Relaxed surfaces of AgBi2Te4 (R-3m)

Miller indices refer to the conventional cell with roughly a = 4.3 Å, c = 41.6 Å. A slab's termination, or an adsorbate's site, needn't be the most stable one. Unless it was free, the lattice is the bulk crystal's, which may come from another functional.

A (0001) slab (AgBi2Te4), relaxed in RPBE:
7
Lattice="4.3336 0 0 -2.1668 3.753 0 0 0 25.3122" pbc="T T F"
Te 0 0 7.075
Bi 0 2.502 8.885
Te 2.167 1.251 11
Ag 0 0 12.656
Te 0 2.502 14.313
Bi 2.167 1.251 16.427
Te 0 0 18.237

A (0001) slab with CO added as an adsorbate (Ag3Bi6COTe12), relaxed in RPBE with the first 15 atoms held:
23
Lattice="0 7.5061 0 -6.5004 3.753 0 0 0 25.3122" pbc="T T F"
Te 0 0 5.825
Te -2.167 3.753 5.825
Te -4.334 7.506 5.825
Bi -4.334 2.502 7.635
Bi 0 2.502 7.635
Bi -2.167 6.255 7.635
Te -2.167 1.251 9.75
Te -4.334 5.004 9.75
Te 0 5.004 9.75
Ag 0 0 11.406
Ag -2.167 3.753 11.406
Ag -4.334 7.506 11.406
Te -4.334 2.502 13.063
Te 0 2.502 13.063
Te -2.167 6.255 13.063
Bi -2.166 1.251 15.181
Bi -4.334 5.004 15.18
Bi 0 5.004 15.181
Te 0 0 16.992
Te -2.167 3.753 16.992
Te -4.333 7.506 16.992
C -6.445 11.145 21.747
O -6.484 4.608 22.346

A (0001) slab with CO2H added as an adsorbate (Ag3Bi6CHO2Te12), relaxed in RPBE with the first 15 atoms held:
25
Lattice="0 7.5061 0 -6.5004 3.753 0 0 0 25.3122" pbc="T T F"
Te 0 0 5.825
Te -2.167 3.753 5.825
Te -4.334 7.506 5.825
Bi -4.334 2.502 7.635
Bi 0 2.502 7.635
Bi -2.167 6.255 7.635
Te -2.167 1.251 9.75
Te -4.334 5.004 9.75
Te 0 5.004 9.75
Ag 0 0 11.406
Ag -2.167 3.753 11.406
Ag -4.334 7.506 11.406
Te -4.334 2.502 13.063
Te 0 2.502 13.063
Te -2.167 6.255 13.063
Bi -2.314 1.362 15.034
Bi -0.013 4.864 15.134
Bi -4.238 5.077 15.141
Te -2.172 3.741 16.971
Te -6.493 3.76 17.001
Te -4.327 7.511 16.98
H -5.296 5.413 19.018
C -5.853 3.585 19.189
O -5.343 4.716 19.706
O -5.999 10.07 19.796
